Relaxed point defects in Cu2MgSiS4 (Pmn21)

Each is one defect in a periodic cell, named by the atoms that it adds and removes. Nearby atoms may have rearranged, and its site needn't be the most stable one. Unless it was free, the lattice is the bulk crystal's, which may come from another functional.

One interstitial O atom (Cu16Mg8OS32Si8, charge -1, atomic moments summing to 0.9 μB), loosely relaxed in r2SCAN:
65
Lattice="7.5434 6.4059 -6.17 7.5434 -6.4059 -6.17 -7.5434 6.4059 -6.17" pbc="T T T"
S 7.534 4.459 -16.369
S 5.65 7.564 -16.194
Si 3.867 8.51 -15.484
Cu 5.659 5.37 -15.355
S 3.78 1.907 -13.364
S 11.276 1.963 -13.345
S 1.717 5.462 -13.255
S 3.821 8.415 -13.344
S 5.684 5.257 -13.06
S 7.527 2.297 -13.009
Si 7.471 4.339 -12.363
Cu 5.747 7.494 -12.44
Cu 1.925 7.57 -12.355
Cu 5.671 1.129 -12.307
Cu 9.393 1.142 -12.343
Cu 13.124 1.104 -12.295
Cu 1.655 1.304 -12.317
Si 0.293 4.155 -12.25
Mg 3.317 3.998 -12.163
O 1.509 3.147 -11.519
S 7.554 -1.968 -10.306
S 7.551 4.44 -10.215
S -0.159 4.771 -10.185
S 9.685 1.075 -10.081
S 2.069 7.443 -10.071
S 5.476 7.386 -10.133
S -2.05 7.524 -10.058
S 11.34 -2.251 -9.954
S 2.225 0.831 -9.99
S 5.609 1.024 -10.019
S 3.833 -2.336 -9.932
S 3.81 4.056 -9.759
Mg 0.431 2.498 -9.698
Cu 9.448 -1.104 -9.336
Mg 7.645 2.199 -9.284
Si 3.801 8.436 -9.314
Mg 0.026 8.599 -9.297
Cu 1.933 -1.284 -9.168
Cu 5.705 -1.159 -9.167
Si 3.867 1.981 -9.235
Cu 1.864 5.256 -9.227
Cu 5.685 5.273 -9.21
Cu -2.077 5.381 -9.2
S 7.294 -4.165 -7.113
S 3.826 1.855 -7.104
S 0.03 2.328 -7.037
S -1.743 5.374 -6.951
S 1.73 5.372 -6.954
S 1.683 -1.073 -6.927
S 5.95 -1.143 -6.92
S 5.785 5.343 -6.927
S -5.86 5.456 -6.93
S 7.579 2.339 -6.826
Mg 3.841 -2.162 -6.272
Si -0.002 4.318 -6.27
Cu 5.753 1.011 -6.174
Cu 1.822 1.143 -6.203
Mg 3.746 4.131 -6.245
Mg -3.792 4.24 -6.22
Si 7.52 4.366 -6.167
S 2.076 1.069 -3.929
S 3.726 -2.267 -3.79
Mg -0.025 2.171 -3.339
Si 3.78 2.126 -3.14
Cu 1.887 -1.067 -3.041

One interstitial O atom (Cu40Mg20OS80Si20, charge +1, atomic moments summing to 0.9 μB), loosely relaxed in r2SCAN:
161
Lattice="15.0869 0 0 7.5434 -6.4059 -12.3401 7.5434 12.8117 -6.17" pbc="T T T"
S 22.627 4.443 -16.458
S 15.083 4.44 -16.427
S 20.567 7.441 -16.237
S 24.69 7.442 -16.235
S 17.101 7.458 -16.204
S 28.156 7.46 -16.209
S 18.863 4.098 -16.13
S 26.389 4.1 -16.13
Si 18.862 2.048 -15.497
Si 26.394 2.051 -15.496
Mg 15.086 2.189 -15.496
Mg 22.627 2.199 -15.51
Cu 13.172 5.263 -15.453
Cu 16.992 5.259 -15.452
Cu 20.731 5.264 -15.448
Cu 24.52 5.266 -15.446
S 11.302 1.906 -13.36
S 18.866 1.903 -13.36
S 18.837 8.387 -13.327
S 26.427 8.387 -13.326
S 13.36 -1.071 -13.15
S 16.811 -1.073 -13.151
S 20.907 -1.042 -13.151
S 24.35 -1.042 -13.151
S 13.327 5.172 -13.176
S 16.836 5.172 -13.175
S 20.902 5.373 -13.166
S 24.352 5.374 -13.164
S 22.629 2.314 -13.051
S 15.085 -4.126 -13.019
S 22.629 -4.111 -13.027
S 15.082 2.197 -13.023
S 22.63 8.7 -13.035
S 15.09 7.938 -12.931
Cu 13.209 -5.293 -12.351
Mg 11.304 -2.211 -12.407
Mg 18.867 -2.212 -12.407
Si 15.085 -2.082 -12.388
Si 22.628 -2.067 -12.392
Cu 9.396 1.131 -12.358
Cu 20.777 1.131 -12.358
Mg 11.244 4.121 -12.395
Mg 18.922 4.12 -12.396
Si 15.081 4.221 -12.378
Si 22.626 4.354 -12.405
Cu 20.746 7.549 -12.351
Cu 24.52 7.551 -12.354
Cu 9.407 -5.273 -12.321
Cu 16.963 -5.293 -12.349
Cu 20.764 -5.275 -12.325
Cu 13.186 1.089 -12.342
Cu 16.977 1.088 -12.344
Cu 13.058 7.287 -12.323
Cu 17.121 7.288 -12.325
S 7.541 -1.951 -10.253
S 22.627 4.464 -10.266
S 15.086 -1.959 -10.25
S 15.083 4.416 -10.248
S 13.028 1.037 -10.066
S 17.142 1.038 -10.068
S 9.589 1.071 -10.081
S 20.582 1.072 -10.083
S 20.598 7.449 -10.065
S 9.577 7.453 -10.065
S 12.995 7.406 -10.04
S 17.178 7.402 -10.039
S 11.325 10.509 -9.951
S 18.845 10.504 -9.951
S 11.312 -2.302 -9.94
S 18.858 -2.302 -9.94
S 11.306 4.116 -9.948
S 18.862 4.115 -9.949
Mg 15.088 8.562 -9.409
Si 11.297 -4.347 -9.315
Si 18.874 -4.347 -9.315
Mg 15.085 -4.21 -9.334
Cu 9.452 -1.095 -9.301
Cu 13.185 -1.137 -9.263
Cu 16.988 -1.134 -9.264
Cu 20.718 -1.093 -9.302
Si 11.314 2.074 -9.308
Si 18.857 2.074 -9.309
Mg 7.541 2.221 -9.326
Mg 15.085 2.171 -9.3
Cu 9.435 5.284 -9.262
Cu 20.73 5.277 -9.26
Si 11.295 8.469 -9.297
Si 18.879 8.464 -9.298
Mg 22.631 8.624 -9.317
Mg 7.542 -4.149 -9.164
Cu 13.186 5.241 -9.246
Cu 16.982 5.238 -9.247
O 7.533 -3.222 -7.294
S 11.342 1.997 -7.171
S 18.827 1.998 -7.171
S 11.309 8.368 -7.161
S 18.864 8.369 -7.162
S 13.364 -1.042 -6.986
S 16.809 -1.044 -6.986
S 5.77 -0.871 -7.018
S 9.316 -0.877 -7.016
S 9.267 5.386 -6.984
S 13.368 5.365 -6.977
S 16.802 5.364 -6.977
S 20.904 5.387 -6.983
S 9.263 11.777 -6.979
S 13.369 11.766 -7.029
S 16.801 11.767 -7.027
S 20.907 11.776 -6.982
S 7.542 2.342 -6.866
S 7.541 8.708 -6.863
S 15.087 8.705 -6.928
S 15.085 2.29 -6.846
Si 7.541 -1.823 -6.365
Mg 11.318 10.623 -6.252
Mg 18.851 10.624 -6.252
Si 15.085 10.743 -6.263
Mg 11.3 -2.16 -6.236
Mg 18.876 -2.158 -6.236
Si 15.086 -2.061 -6.224
Cu 13.213 1.123 -6.172
Cu 16.957 1.123 -6.172
Cu 5.649 1.255 -6.156
Cu 9.434 1.252 -6.157
Mg 11.312 4.231 -6.223
Mg 18.859 4.231 -6.223
Si 15.085 4.336 -6.216
Si 7.541 4.376 -6.223
Cu 9.408 7.549 -6.173
Cu 13.23 7.545 -6.196
Cu 16.945 7.545 -6.197
Cu 20.763 7.549 -6.168
Si 7.541 10.75 -6.227
S 7.542 -2.018 -4.24
S 15.085 -1.946 -4.086
S 15.086 4.438 -4.079
S 7.539 4.465 -4.085
S 9.578 1.049 -3.893
S 13.03 1.031 -3.897
S 17.141 1.032 -3.897
S 5.504 1.052 -3.893
S 5.492 7.439 -3.897
S 9.59 7.437 -3.9
S 13.042 7.437 -3.917
S 17.126 7.44 -3.918
S 3.769 4.104 -3.765
S 11.311 4.102 -3.766
Mg 15.085 2.188 -3.15
Cu 5.688 -1.147 -3.149
Cu 9.4 -1.149 -3.148
Cu 13.174 -1.142 -3.091
Cu 16.995 -1.138 -3.09
Si 3.77 2.058 -3.132
Si 11.313 2.056 -3.134
Mg 7.543 2.222 -3.142
Cu 5.64 5.27 -3.086
Cu 9.441 5.27 -3.087
Cu 13.187 5.27 -3.092
Cu 16.983 5.275 -3.092
S 3.764 1.943 -0.991
S 11.32 1.942 -0.993

One interstitial Cl atom (ClCu16Mg8S32Si8, charge -1), loosely relaxed in r2SCAN:
65
Lattice="7.5434 6.4059 -6.17 7.5434 -6.4059 -6.17 -7.5434 6.4059 -6.17" pbc="T T T"
S 7.582 4.448 -16.346
S 5.532 7.497 -16.203
Cu 5.666 5.307 -15.432
S 3.806 1.94 -13.462
Mg 3.545 4.448 -13.534
S 11.312 1.925 -13.331
S 3.793 8.362 -13.33
S 5.8 5.381 -13.138
S 7.468 2.264 -13.042
Cu 9.37 1.186 -12.383
Si 7.475 4.285 -12.373
Si 0.184 4.419 -12.369
Cu 1.925 1.099 -12.348
Cu 5.607 1.113 -12.291
Cu 13.264 1.269 -12.297
Cu 5.695 7.547 -12.334
Cu 1.891 7.618 -12.323
Si 0.02 10.817 -12.316
Cl 2.495 3.964 -11.572
S 7.476 -1.987 -10.251
S 7.518 4.347 -10.228
S -0.096 4.554 -10.198
S 11.367 -2.369 -10.055
S 9.641 1.089 -10.13
S -2.006 7.399 -10.083
S 2.075 7.419 -10.07
S 5.518 7.464 -10.062
S 5.481 1.042 -9.999
S 2.102 1.055 -10.006
S 3.763 -2.31 -9.904
Cu 9.518 -1.161 -9.545
Mg 0.071 2.285 -9.367
Si 11.337 2.089 -9.296
Si 3.781 8.458 -9.293
Mg 0.023 8.574 -9.332
Cu 1.917 -1.093 -9.194
Cu 5.622 -1.136 -9.165
Mg 7.561 2.095 -9.227
Cu -1.979 5.268 -9.211
Cu 5.818 5.383 -9.171
Si 3.799 2.027 -9.067
Cu 1.809 5.306 -9.145
S 3.908 4.129 -9.048
S 8.854 -0.608 -7.433
S 3.738 1.656 -6.965
S 5.792 -1.165 -6.897
S 1.666 -1.117 -6.928
S -0.016 2.321 -6.898
S -5.779 5.352 -6.942
S -1.789 5.359 -6.944
S 1.66 5.388 -6.865
S 7.617 -4.063 -6.832
S 7.506 2.384 -6.792
S 5.902 5.499 -6.842
Mg 3.816 4.09 -6.546
Mg 3.743 -2.238 -6.204
Cu 5.757 1.012 -6.169
Mg -3.783 4.174 -6.178
Si -0.057 4.341 -6.205
Cu 1.72 1.048 -6.125
S 1.997 1 -3.883
S 3.723 -2.288 -3.746
Si 3.791 1.956 -3.211
Cu 1.829 -1.155 -3.059
Mg -0.005 2.205 -3.092

One interstitial Cl atom (ClCu16Mg8S32Si8, charge +1), loosely relaxed in r2SCAN:
65
Lattice="7.5434 6.4059 -6.17 7.5434 -6.4059 -6.17 -7.5434 6.4059 -6.17" pbc="T T T"
S 7.577 4.494 -16.403
S 5.485 7.452 -16.237
Cu 5.663 5.29 -15.46
S 3.769 1.929 -13.368
Mg 3.776 4.339 -13.409
S 11.29 1.908 -13.335
S 1.542 5.479 -13.269
S 3.755 8.309 -13.334
S 5.913 5.44 -13.188
S 7.508 2.302 -13.01
Si 7.558 4.342 -12.397
Cu 1.803 7.615 -12.385
Cu 1.88 1.11 -12.35
Cu 5.654 1.105 -12.339
Cu 9.378 1.146 -12.332
Cu 13.222 1.195 -12.327
Cu 5.672 7.567 -12.328
Cl 3.034 4.522 -11.107
S -0.113 4.383 -10.266
S 7.576 4.429 -10.257
S 7.538 -2.023 -10.243
S 5.538 0.952 -10.054
S 9.589 1.037 -10.074
S 2.094 1.067 -10.062
S 5.442 7.415 -10.073
S 1.963 7.576 -10.107
S -2.03 7.407 -10.046
S 11.327 -2.352 -9.942
S 3.782 -2.319 -9.946
Cu 5.657 -1.204 -9.251
Cu 1.947 -1.113 -9.255
Cu 9.437 -1.139 -9.343
Si 11.308 2.051 -9.296
Mg 0.006 2.158 -9.308
Mg 7.548 2.189 -9.32
S 4.03 4.013 -9.304
Si 3.736 8.467 -9.292
Mg -0.064 8.682 -9.287
Si 3.846 1.866 -9.178
Cu -1.937 5.256 -9.215
Cu 5.841 5.366 -9.153
Cu 1.302 5.682 -9.139
S 1.754 -1.074 -6.979
S 5.745 -1.083 -6.984
S 3.799 1.845 -7.048
S -1.771 5.336 -6.95
S -5.814 5.356 -6.971
S 1.653 5.384 -6.951
S 7.564 -4.11 -6.863
S 0.001 2.292 -6.862
S 7.479 2.343 -6.868
S 5.83 5.418 -6.88
Mg 3.737 4.203 -6.32
Mg 3.746 -2.269 -6.2
Si 7.468 -2.073 -6.245
Cu 1.836 1.083 -6.167
Mg -3.803 4.147 -6.228
Si -0.045 4.321 -6.206
Si 7.55 4.366 -6.191
Cu 5.711 1.06 -6.128
S 2.019 0.998 -3.9
S 3.75 -2.321 -3.75
Si 3.761 1.961 -3.156
Mg -0.042 2.142 -3.153
Cu 1.903 -1.151 -3.066

One interstitial Cl atom (ClCu16Mg8S32Si8, atomic moments summing to 0.9 μB), loosely relaxed in r2SCAN:
65
Lattice="7.5434 6.4059 -6.17 7.5434 -6.4059 -6.17 -7.5434 6.4059 -6.17" pbc="T T T"
S 7.583 4.432 -16.351
S 5.503 7.482 -16.212
Cu 5.667 5.298 -15.444
S 3.786 1.954 -13.446
Mg 3.585 4.432 -13.421
S 11.312 1.921 -13.338
S 3.756 8.338 -13.337
S 5.82 5.396 -13.157
S 7.483 2.266 -13.026
Cu 9.377 1.108 -12.412
Si 7.481 4.297 -12.381
Cu 1.922 1.14 -12.301
Cu 5.607 1.129 -12.315
Cu 13.266 1.288 -12.293
Cu 5.669 7.547 -12.343
Cu 1.844 7.613 -12.324
Si 0.04 10.816 -12.318
Cl 2.768 3.913 -11.342
S 7.483 -1.948 -10.3
S -0.099 4.536 -10.26
S 7.534 4.387 -10.237
S 9.608 1.073 -10.136
S -2.021 7.417 -10.078
S 2.077 7.404 -10.073
S 5.53 7.481 -10.069
S 11.336 -2.344 -10.005
S 2.084 1.057 -9.977
S 5.465 1.064 -10.018
S 3.753 -2.318 -9.925
Cu 9.465 -1.138 -9.493
Mg 0.02 2.258 -9.376
Cu 2.024 5.097 -9.385
Mg 7.545 2.146 -9.277
Si 11.309 2.072 -9.302
Si 3.78 8.456 -9.299
Mg 0.023 8.568 -9.316
Cu 1.917 -1.107 -9.201
Cu 5.61 -1.121 -9.244
Cu -1.971 5.274 -9.238
Cu 5.871 5.432 -9.121
Si 3.795 1.998 -9.042
S 4.053 4.128 -8.867
S 8.93 -0.738 -7.305
S 5.707 -1.098 -6.962
S -1.804 5.372 -6.971
S 1.65 5.352 -7.007
S 1.664 -1.103 -6.939
S 3.712 1.662 -6.938
S -0.043 2.319 -6.912
S -5.775 5.383 -6.937
S 7.61 -4.041 -6.838
S 7.508 2.388 -6.83
S 5.91 5.513 -6.801
Mg 3.801 4.099 -6.401
Si 7.524 -1.977 -6.263
Si -0.074 4.349 -6.257
Mg 3.701 -2.25 -6.204
Cu 5.751 1.077 -6.16
Mg -3.79 4.162 -6.205
Cu 1.691 1.056 -6.123
S 1.989 1.012 -3.88
S 3.724 -2.3 -3.752
Si 3.771 1.974 -3.2
Mg 0.003 2.25 -3.117
Cu 1.854 -1.141 -3.05

One interstitial Li atom (Cu16LiMg8S32Si8, charge -1), relaxed in r2SCAN:
65
Lattice="7.5434 6.4059 -6.17 7.5434 -6.4059 -6.17 -7.5434 6.4059 -6.17" pbc="T T T"
S 7.565 4.437 -16.432
S 5.56 7.363 -16.21
Cu 5.651 5.202 -15.423
S 3.773 8.259 -13.521
S 3.774 1.916 -13.33
S 1.77 5.296 -13.143
S 5.778 5.296 -13.144
S 11.318 1.815 -13.018
S 7.549 2.298 -13.025
Cu 1.862 1.126 -12.351
Mg 3.774 4.142 -12.375
Si 7.522 4.335 -12.373
Cu 1.893 7.482 -12.41
Cu 5.654 7.482 -12.41
Cu 5.685 1.125 -12.349
Cu 9.356 1.063 -12.295
Cu 13.277 1.061 -12.293
Si 3.773 8.996 -10.425
S 7.528 -1.97 -10.263
S -0.014 4.437 -10.231
S 7.564 4.436 -10.231
S 2.045 1.107 -10.072
S 5.503 1.106 -10.071
S 2.068 7.509 -10.117
S 5.48 7.509 -10.117
S 9.532 0.956 -10.042
S -2.035 7.434 -10.031
S 11.317 -2.339 -9.938
S 3.775 4.136 -9.91
Si 11.317 1.987 -9.457
Cu 9.44 -1.202 -9.251
Cu 1.822 -1.024 -9.259
Cu 5.725 -1.029 -9.262
Si 3.774 2.079 -9.278
Mg -0.022 2.196 -9.309
Mg 7.571 2.195 -9.31
Cu -1.963 5.221 -9.27
Cu 1.852 5.273 -9.281
Cu 5.698 5.272 -9.281
Mg 0.044 8.603 -9.31
S 3.773 -2.15 -9.103
Li 3.776 6.857 -8.561
S 3.774 1.947 -7.141
S -5.79 5.346 -6.983
S -1.75 5.346 -6.983
S 1.704 5.323 -6.989
S 5.846 5.324 -6.99
S 7.541 -4.108 -6.854
S 1.635 -0.982 -6.925
S 5.912 -0.982 -6.926
S -0.018 2.286 -6.861
S 7.565 2.286 -6.863
Mg 3.774 -2.289 -6.517
Mg -3.77 4.055 -6.369
Si 7.568 -2.071 -6.204
Mg 3.775 4.199 -6.211
Si -0.03 4.318 -6.232
Si 7.578 4.317 -6.231
Cu 1.855 1.162 -6.125
Cu 5.692 1.161 -6.124
S 3.774 -2.362 -3.911
S 2.039 1.028 -3.862
Cu 1.969 -1.184 -3.099
Si 3.773 2.031 -3.123
Mg -0.04 2.197 -3.14

One interstitial Li atom (Cu40LiMg20S80Si20, charge +1), relaxed in r2SCAN:
161
Lattice="15.0869 0 0 7.5434 -6.4059 -12.3401 7.5434 12.8117 -6.17" pbc="T T T"
S 15.087 4.444 -16.413
S 22.63 4.438 -16.434
S 17.129 7.443 -16.217
S 20.579 7.446 -16.223
S 24.681 7.445 -16.224
S 28.13 7.443 -16.217
S 18.857 4.106 -16.099
S 26.402 4.107 -16.099
Si 18.859 2.058 -15.478
Si 26.401 2.059 -15.478
Mg 15.087 2.198 -15.48
Mg 22.63 2.203 -15.468
Cu 13.189 5.273 -15.409
Cu 16.984 5.275 -15.408
Cu 20.734 5.272 -15.429
Cu 24.526 5.273 -15.428
S 11.312 1.942 -13.341
S 18.861 1.943 -13.34
S 18.845 8.355 -13.316
S 26.416 8.354 -13.315
S 20.912 5.369 -13.152
S 24.349 5.369 -13.15
S 13.365 -1.043 -13.147
S 16.811 -1.045 -13.146
S 20.908 -1.045 -13.143
S 24.353 -1.046 -13.143
S 13.366 5.378 -13.124
S 16.808 5.378 -13.122
S 15.085 -4.11 -13.021
S 22.628 -4.116 -13.008
S 15.086 2.307 -13.009
S 22.629 2.3 -13.018
S 15.086 8.749 -12.99
S 22.63 8.692 -13.012
Mg 11.318 -2.201 -12.395
Mg 18.858 -2.203 -12.395
Si 15.087 -2.066 -12.385
Si 22.63 -2.069 -12.385
Mg 11.305 4.195 -12.436
Mg 18.869 4.196 -12.434
Si 15.087 4.349 -12.385
Si 22.63 4.346 -12.387
Cu 9.415 -5.279 -12.326
Cu 13.21 -5.268 -12.332
Cu 16.961 -5.268 -12.333
Cu 20.756 -5.281 -12.326
Cu 9.41 1.127 -12.345
Cu 13.215 1.126 -12.344
Cu 16.958 1.127 -12.344
Cu 20.761 1.126 -12.343
Cu 13.234 7.544 -12.303
Cu 16.941 7.547 -12.304
Cu 20.751 7.534 -12.333
Cu 24.509 7.534 -12.334
S 7.543 -1.962 -10.246
S 15.087 -1.959 -10.246
S 15.085 4.43 -10.219
S 22.628 4.456 -10.247
S 9.587 1.038 -10.068
S 13.032 1.03 -10.067
S 17.139 1.029 -10.066
S 20.583 1.04 -10.068
S 9.632 7.442 -10.059
S 20.543 7.443 -10.058
S 11.271 4.092 -9.968
S 18.895 4.094 -9.967
S 13.124 7.463 -10.001
S 17.053 7.462 -10.003
S 11.319 -2.309 -9.935
S 18.853 -2.31 -9.935
S 11.328 10.502 -9.939
S 18.843 10.504 -9.939
Mg 15.094 8.922 -9.447
Si 11.31 -4.35 -9.291
Si 18.864 -4.35 -9.291
Mg 7.543 -4.203 -9.297
Mg 15.087 -4.205 -9.308
Cu 9.451 -1.134 -9.279
Cu 13.188 -1.141 -9.25
Cu 20.722 -1.134 -9.28
Si 11.31 2.049 -9.311
Si 18.86 2.05 -9.31
Mg 7.542 2.204 -9.318
Mg 15.086 2.155 -9.316
Cu 13.106 5.21 -9.305
Cu 17.056 5.208 -9.293
Si 11.341 8.467 -9.282
Si 18.834 8.468 -9.283
Mg 22.632 8.585 -9.328
Cu 16.986 -1.139 -9.249
Cu 9.43 5.285 -9.248
Cu 20.738 5.282 -9.249
Li 15.069 6.457 -8.27
S 11.328 1.959 -7.17
S 18.843 1.962 -7.17
S 11.323 8.357 -7.146
S 18.851 8.358 -7.148
S 13.365 -1.052 -6.972
S 16.811 -1.053 -6.971
S 5.801 -1.008 -7.01
S 9.286 -1.009 -7.008
S 13.365 5.324 -6.968
S 16.803 5.327 -6.968
S 9.262 5.377 -6.977
S 20.91 5.378 -6.978
S 9.268 11.769 -6.97
S 13.359 11.775 -6.977
S 16.814 11.773 -6.975
S 20.908 11.769 -6.972
S 7.541 2.307 -6.855
S 7.543 8.702 -6.863
S 15.085 8.713 -6.935
S 15.085 2.258 -6.847
Si 7.543 -1.99 -6.27
Mg 11.312 -2.202 -6.24
Mg 18.863 -2.204 -6.24
Si 15.087 -2.075 -6.211
Cu 13.204 1.108 -6.158
Cu 16.967 1.109 -6.159
Cu 5.661 1.152 -6.173
Cu 9.421 1.153 -6.174
Mg 11.259 4.183 -6.216
Mg 18.911 4.187 -6.217
Si 7.542 4.349 -6.217
Si 15.085 4.27 -6.174
Cu 9.411 7.545 -6.164
Cu 13.235 7.531 -6.169
Cu 16.94 7.538 -6.17
Cu 20.762 7.544 -6.163
Mg 11.307 10.616 -6.216
Mg 18.869 10.616 -6.217
Si 7.544 10.744 -6.216
Si 15.086 10.764 -6.227
S 15.086 -1.97 -4.071
S 7.541 -1.715 -4.144
S 15.086 4.424 -4.057
S 7.543 4.458 -4.079
S 13.039 1.032 -3.884
S 17.133 1.033 -3.884
S 5.483 1.071 -3.895
S 9.601 1.071 -3.895
S 5.494 7.444 -3.89
S 9.592 7.444 -3.89
S 13.05 7.448 -3.897
S 17.122 7.449 -3.898
S 3.756 4.117 -3.766
S 11.328 4.116 -3.766
Cu 5.602 -1.096 -3.076
Cu 9.48 -1.096 -3.076
Cu 13.182 -1.144 -3.08
Cu 16.99 -1.141 -3.079
Si 3.759 2.072 -3.126
Si 11.326 2.072 -3.127
Mg 7.543 2.214 -3.141
Mg 15.086 2.167 -3.117
Cu 5.639 5.273 -3.083
Cu 9.447 5.275 -3.082
Cu 13.191 5.28 -3.076
Cu 16.981 5.284 -3.076
S 3.765 1.959 -0.988
S 11.32 1.957 -0.989

One interstitial Li atom (Cu40LiMg20S80Si20, atomic moments summing to 0.4 μB), relaxed in r2SCAN:
161
Lattice="15.0869 0 0 7.5434 -6.4059 -12.3401 7.5434 12.8117 -6.17" pbc="T T T"
S 15.087 4.443 -16.407
S 22.631 4.444 -16.422
S 17.13 7.438 -16.217
S 20.576 7.438 -16.223
S 24.685 7.438 -16.223
S 28.131 7.438 -16.217
S 18.855 4.104 -16.118
S 26.404 4.103 -16.117
Si 18.858 2.061 -15.486
Si 26.403 2.06 -15.486
Mg 15.087 2.196 -15.492
Mg 22.63 2.205 -15.486
Cu 13.188 5.266 -15.407
Cu 16.986 5.268 -15.406
Cu 20.729 5.263 -15.427
Cu 24.531 5.265 -15.426
S 11.314 1.946 -13.346
S 18.86 1.946 -13.346
S 18.841 8.341 -13.305
S 26.42 8.34 -13.303
S 13.364 -1.05 -13.15
S 20.908 -1.049 -13.151
S 20.913 5.359 -13.151
S 16.813 -1.051 -13.15
S 24.355 -1.05 -13.149
S 13.373 5.371 -13.124
S 16.803 5.371 -13.123
S 24.35 5.358 -13.149
S 15.086 -4.116 -13.024
S 22.629 -4.119 -13.013
S 15.087 2.293 -13.026
S 22.63 2.286 -13.036
S 22.63 8.699 -13.039
S 15.087 8.754 -13.012
Mg 11.317 -2.209 -12.396
Mg 18.86 -2.209 -12.396
Si 15.088 -2.071 -12.391
Si 22.631 -2.072 -12.392
Cu 9.413 1.124 -12.352
Cu 16.959 1.123 -12.35
Cu 20.76 1.124 -12.351
Mg 11.31 4.199 -12.432
Mg 18.867 4.2 -12.432
Si 15.088 4.332 -12.383
Si 22.631 4.33 -12.391
Cu 9.416 -5.285 -12.329
Cu 13.208 -5.275 -12.333
Cu 16.964 -5.275 -12.334
Cu 20.755 -5.287 -12.328
Cu 13.215 1.122 -12.349
Cu 13.254 7.541 -12.282
Cu 16.922 7.542 -12.283
Cu 20.767 7.529 -12.336
Cu 24.494 7.53 -12.335
S 7.544 -1.961 -10.254
S 15.088 -1.96 -10.252
S 22.629 4.407 -10.254
S 15.087 4.386 -10.224
S 9.593 1.031 -10.076
S 13.028 1.021 -10.072
S 17.146 1.021 -10.073
S 20.58 1.032 -10.076
S 9.531 7.434 -10.06
S 20.636 7.434 -10.063
S 11.27 4.095 -9.965
S 18.901 4.094 -9.965
S 13.188 7.457 -9.988
S 16.99 7.457 -9.988
S 11.318 -2.32 -9.938
S 18.856 -2.32 -9.938
S 11.318 10.512 -9.935
S 18.852 10.51 -9.936
Mg 15.09 8.899 -9.436
Si 11.31 -4.359 -9.281
Si 18.865 -4.359 -9.279
Mg 7.544 -4.204 -9.304
Mg 15.088 -4.211 -9.32
Cu 9.454 -1.138 -9.281
Cu 13.185 -1.148 -9.255
Cu 16.991 -1.146 -9.254
Cu 20.721 -1.139 -9.282
Si 11.311 2.05 -9.315
Si 18.862 2.05 -9.315
Mg 15.087 2.129 -9.319
Mg 7.543 2.177 -9.319
Cu 13.117 5.209 -9.318
Cu 17.057 5.211 -9.314
Cu 9.414 5.28 -9.253
Cu 20.757 5.278 -9.255
Si 11.319 8.429 -9.341
Si 18.852 8.43 -9.337
Mg 22.628 8.598 -9.313
Li 15.082 6.455 -8.307
S 11.329 1.96 -7.174
S 18.843 1.961 -7.174
S 11.313 8.347 -7.177
S 18.86 8.347 -7.173
S 13.359 -1.058 -6.979
S 16.816 -1.059 -6.978
S 5.797 -1.016 -7.013
S 9.29 -1.017 -7.012
S 13.372 5.322 -6.979
S 16.801 5.322 -6.978
S 9.262 5.369 -6.979
S 20.914 5.37 -6.981
S 9.269 11.767 -6.974
S 13.357 11.772 -6.979
S 16.819 11.771 -6.978
S 20.907 11.767 -6.976
S 7.542 2.299 -6.858
S 15.086 2.255 -6.852
S 15.085 8.707 -6.937
S 7.543 8.701 -6.849
Si 7.544 -1.995 -6.27
Mg 11.312 -2.213 -6.218
Mg 18.864 -2.214 -6.216
Si 15.087 -2.077 -6.219
Cu 5.661 1.146 -6.178
Cu 9.424 1.147 -6.179
Cu 13.206 1.104 -6.165
Cu 16.967 1.104 -6.166
Mg 11.267 4.189 -6.226
Mg 18.908 4.19 -6.227
Si 7.544 4.343 -6.218
Si 15.087 4.272 -6.18
Cu 9.418 7.542 -6.174
Cu 13.219 7.541 -6.187
Cu 16.952 7.543 -6.188
Cu 20.756 7.541 -6.172
Mg 11.309 10.589 -6.249
Mg 18.868 10.59 -6.248
Si 7.545 10.743 -6.214
Si 15.088 10.755 -6.226
S 15.087 -1.956 -4.081
S 7.542 -1.728 -4.145
S 15.088 4.426 -4.06
S 7.544 4.451 -4.078
S 13.041 1.036 -3.89
S 17.131 1.038 -3.89
S 5.483 1.069 -3.9
S 9.602 1.068 -3.9
S 5.494 7.44 -3.895
S 9.593 7.441 -3.896
S 13.046 7.45 -3.909
S 17.127 7.45 -3.909
S 3.759 4.117 -3.773
S 11.328 4.115 -3.773
Cu 5.597 -1.107 -3.075
Cu 9.488 -1.108 -3.075
Cu 13.181 -1.144 -3.082
Cu 16.992 -1.14 -3.08
Si 3.76 2.071 -3.135
Si 11.326 2.069 -3.135
Mg 7.543 2.204 -3.147
Mg 15.086 2.169 -3.125
Cu 5.641 5.27 -3.088
Cu 9.449 5.273 -3.088
Cu 13.19 5.283 -3.085
Cu 16.985 5.286 -3.085
S 3.765 1.958 -0.995
S 11.321 1.957 -0.995
